Relaxed crystal structures

MoGeAs (C2/m), relaxed in r2SCAN:
{"group": "C2/m", "cell": {"a": 9.211, "b": 3.284, "c": 7.697, "beta": 119.68}, "sites": [["Mo", "4i", 0.1542, 0, 0.2022], ["Ge", "4i", 0.3938, 0, 0.0985], ["As", "4i", 0.1451, 0, 0.5366]]}

Ni5GeAs (P63cm), relaxed in r2SCAN:
{"group": "P6_3cm", "cell": {"a": 6.727, "c": 12.42}, "sites": [["Ni", "2a", 0, 0, 0.945], ["Ni", "4b", "1/3", "2/3", 0.0932], ["Ni", "6c", 0.258, 0, 0.12], ["Ni", "6c", 0.622, 0, 0.215], ["Ni", "6c", 0.3099, 0, 0.3259], ["Ni", "6c", 0.6297, 0, 0.4287], ["Ge", "6c", 0.6697, 0, 0.0193], ["As", "2a", 0, 0, 0.2487], ["As", "4b", "1/3", "2/3", 0.2949]]}

Ge2SiAs3 (C2/m), relaxed in r2SCAN:
{"group": "C2/m", "cell": {"a": 16.792, "b": 3.743, "c": 9.875, "beta": 107}, "sites": [["Ge", "4i", 0.0679, 0, 0.0906], ["Ge", "4i", 0.2629, 0, 0.7015], ["Si", "4i", 0.3686, 0, 0.5831], ["As", "4i", 0.0424, 0, 0.3264], ["As", "4i", 0.3348, 0, 0.3323], ["As", "4i", 0.3473, 0, 0.9498]]}
